Relaxed structures from a DFT study of Al on Sn's site next to Ta on Sn's site in SnO2 (P42/mnm)

They can include metastable forms, forms that only their symmetry keeps from distorting, and reference structures, such as a clean host or a free molecule. Many lattices were held, and may come from another functional. Learned potentials proposed many of the starting structures, and made any amorphous part.

A supercell with the defect (1 Al, 80 O, 38 Sn and 1 Ta atoms), relaxed in r2SCAN:
120
Lattice="9.5191 -4.7596 -6.4013 -4.7596 -9.5191 6.4013 -9.5191 4.7596 -6.4013" pbc="T T T"
Sn 0 0 -12.791
O 0.899 -0.904 -11.108
O 1.441 -3.311 -9.594
O -1.418 -1.413 -9.602
O -3.299 1.46 -9.598
Ta 0 0 -9.483
O -3.82 -5.68 -7.998
O -0.925 -3.827 -8.007
O 3.84 -3.827 -8.008
Sn 2.369 -2.379 -8
Sn -2.347 -2.335 -7.972
O -3.828 -0.903 -8.011
O 0.888 -0.89 -7.997
O -5.701 0.934 -8
O -3.307 -8.071 -6.384
O -1.456 -6.22 -6.403
O 3.3 -6.207 -6.401
Sn -0.002 -4.76 -6.404
Sn -4.738 -4.749 -6.399
Sn 4.752 -4.741 -6.397
O -3.282 -3.277 -6.396
O 1.458 -3.319 -6.415
O 6.24 -3.312 -6.392
O -6.213 -1.453 -6.404
O -1.372 -1.371 -6.423
Sn -4.761 0.011 -6.405
O -8.093 1.467 -6.394
O -3.312 1.467 -6.416
Al 0 0 -6.343
O 0.889 -0.893 -4.905
O -0.927 -8.609 -4.794
O 3.852 -8.583 -4.798
Sn -7.124 -7.135 -4.794
Sn -2.366 -7.141 -4.797
Sn 2.38 -7.139 -4.801
Sn 7.126 -7.138 -4.797
O -3.826 -5.693 -4.797
O 0.908 -5.696 -4.798
O 5.687 -5.67 -4.793
O -5.678 -3.835 -4.806
O -0.926 -3.836 -4.806
O 3.818 -3.812 -4.802
Sn -7.139 -2.38 -4.803
Sn -2.326 -2.322 -4.829
Sn 2.334 -2.341 -4.814
O -8.601 -0.925 -4.806
O -3.824 -0.908 -4.81
O -5.691 0.927 -4.801
Sn -7.154 2.376 -4.794
O -5.658 -8.615 -4.707
Sn 0 0 -3.261
O -1.46 -10.979 -3.197
Sn 0.018 -9.541 -3.204
Sn 4.776 -9.512 -3.199
O -3.342 -8.107 -3.2
O 1.46 -8.07 -3.2
O 6.235 -8.038 -3.179
O -6.2 -6.209 -3.193
O -1.475 -6.241 -3.179
O 3.3 -6.209 -3.2
Sn -9.525 -4.764 -3.203
Sn -0.016 -4.767 -3.199
Sn -4.739 -4.741 -3.204
Sn 4.742 -4.738 -3.204
O -8.065 -3.307 -3.204
O -3.287 -3.282 -3.225
O 1.431 -3.295 -3.208
O -10.991 -1.478 -3.225
O -6.214 -1.453 -3.204
O -1.446 -1.446 -3.195
Sn -9.539 -0.019 -3.204
Sn -4.754 0.004 -3.203
O -3.282 1.445 -3.206
Sn 2.402 -11.906 -1.603
O 0.942 -10.453 -1.598
O -5.648 -8.629 -1.597
O -0.932 -8.616 -1.61
O 3.844 -8.594 -1.598
Sn -2.413 -7.184 -1.571
Sn -7.129 -7.14 -1.599
Sn 2.38 -7.14 -1.6
O -8.6 -5.692 -1.606
O -3.834 -5.692 -1.606
O 0.916 -5.685 -1.597
O -10.444 -3.843 -1.593
O -5.67 -3.823 -1.604
O -0.939 -3.84 -1.597
Sn -11.895 -2.387 -1.606
Sn -7.139 -2.38 -1.602
Sn -2.383 -2.373 -1.606
Sn 2.357 -2.373 -1.603
O -8.608 -0.937 -1.604
O -3.834 -0.917 -1.593
O 0.912 -0.918 -1.607
O -1.447 -10.987 -0.015
O 3.333 -10.986 0.007
Sn 0.002 -9.53 -0.004
O -3.387 -8.148 -0.022
O 1.454 -8.066 -0.003
O -10.999 -6.207 0.009
O -6.218 -6.2 -0.013
O -1.477 -6.243 0.005
Sn -9.511 -4.778 0.004
Sn -4.757 -4.759 -0.003
Sn -0.021 -4.771 0.002
O -8.059 -3.313 0.001
O -3.303 -3.3 -0.002
O -1.452 -1.448 0.017
O -5.648 -8.627 1.496
O 0.931 -10.446 1.6
O -0.935 -8.612 1.591
Sn -7.093 -7.178 1.587
Sn -2.434 -7.197 1.572
O -8.578 -5.707 1.599
O -3.833 -5.684 1.596
O -0.933 -3.827 1.605
O -1.477 -10.965 3.195
O -3.313 -8.074 3.206
O -6.19 -6.224 3.193
O -5.672 -8.602 4.795

A supercell with the defect (80 O, 39 Sn and 1 Ta atoms, charge +1), relaxed in r2SCAN:
120
Lattice="9.5191 -4.7596 -6.4013 -4.7596 -9.5191 6.4013 -9.5191 4.7596 -6.4013" pbc="T T T"
O 0.911 -0.909 -11.278
O 1.447 -3.289 -9.612
O -1.441 -1.448 -9.621
Sn 0 0 -9.594
O -3.287 1.443 -9.614
O -3.841 -5.697 -7.995
O -0.922 -3.835 -8.004
O 3.839 -3.834 -8.008
Sn -2.372 -2.381 -8.001
Sn 2.383 -2.379 -8.003
O -3.819 -0.927 -8.006
O 0.926 -0.925 -8.007
O -5.666 0.916 -8.004
O -3.344 -8.098 -6.401
O -1.465 -6.218 -6.401
O 3.305 -6.215 -6.402
Sn -4.761 -4.751 -6.402
Sn 0.004 -4.758 -6.401
Sn 4.752 -4.757 -6.402
O -3.299 -3.305 -6.401
O 1.459 -3.303 -6.402
O 6.209 -3.299 -6.402
O -6.209 -1.459 -6.402
O -1.447 -1.456 -6.402
Sn -4.746 -0.013 -6.401
Sn 0 0 -6.402
O -8.057 1.45 -6.402
O -3.301 1.452 -6.402
O -5.671 -8.61 -4.877
O -0.941 -8.597 -4.812
O 3.839 -8.595 -4.8
Sn 7.133 -7.151 -4.799
Sn -7.16 -7.12 -4.806
Sn -2.373 -7.129 -4.799
Sn 2.38 -7.139 -4.801
O -3.841 -5.696 -4.808
O 0.921 -5.684 -4.799
O 5.701 -5.682 -4.812
O -5.684 -3.837 -4.799
O -0.922 -3.835 -4.799
O 3.839 -3.834 -4.795
Sn -7.139 -2.38 -4.801
Sn -2.371 -2.381 -4.802
Sn 2.384 -2.38 -4.8
O -8.594 -0.922 -4.799
O -3.819 -0.927 -4.796
O 0.926 -0.925 -4.797
O -5.667 0.916 -4.8
Sn -7.119 2.36 -4.806
O -1.471 -10.962 -3.212
Sn -0.009 -9.509 -3.204
Sn 4.759 -9.521 -3.198
O -3.319 -8.072 -3.22
O 1.45 -8.061 -3.202
O 6.222 -8.066 -3.196
O -6.206 -6.23 -3.211
O -1.462 -6.213 -3.197
O 3.309 -6.217 -3.202
Sn -4.76 -4.761 -3.204
Sn 0 -4.758 -3.198
Sn 4.769 -4.77 -3.204
Sn -9.528 -4.75 -3.197
O -8.069 -3.302 -3.2
O -3.297 -3.306 -3.206
O 1.447 -3.289 -3.191
O -10.981 -1.453 -3.205
O -6.21 -1.458 -3.2
O -1.441 -1.448 -3.182
Sn -9.519 0.001 -3.203
Sn -4.751 -0.01 -3.198
Sn 0 0 -3.211
O -3.288 1.443 -3.19
Sn 2.359 -11.879 -1.596
O 0.907 -10.435 -1.602
O -5.685 -8.595 -1.606
O -0.941 -8.592 -1.605
O 3.835 -8.597 -1.602
Sn -7.143 -7.14 -1.602
Sn -2.388 -7.138 -1.6
Sn 2.38 -7.139 -1.601
O -8.598 -5.685 -1.607
O -3.837 -5.684 -1.602
O 0.925 -5.682 -1.602
O -10.461 -3.838 -1.59
O -5.68 -3.835 -1.602
O -0.919 -3.823 -1.594
Sn -11.892 -2.369 -1.603
Sn -7.139 -2.38 -1.601
Sn -2.387 -2.391 -1.603
Sn 2.401 -2.4 -1.596
O -8.598 -0.925 -1.602
O -3.818 -0.921 -1.59
O 0.912 -0.909 -1.526
O -1.458 -10.971 0
O 3.298 -10.969 0
Sn -0.013 -9.506 0
O -3.312 -8.062 0
O 1.45 -8.06 0
O -10.968 -6.22 0
O -6.218 -6.216 0
O -1.46 -6.214 0
Sn -9.511 -4.763 0
Sn -4.764 -4.761 0
Sn 0.001 -4.767 0
O -8.064 -3.305 0
O -3.295 -3.301 0
O -1.416 -1.421 0
Ta 0 0 -0.001
O 0.908 -10.435 1.602
O -5.685 -8.595 1.605
O -0.941 -8.592 1.605
Sn -7.143 -7.14 1.602
Sn -2.388 -7.138 1.599
O -8.598 -5.686 1.606
O -3.837 -5.684 1.602
O -0.919 -3.823 1.593
O -1.472 -10.962 3.212
O -3.319 -8.072 3.22
O -6.206 -6.23 3.21
O -5.671 -8.611 4.875
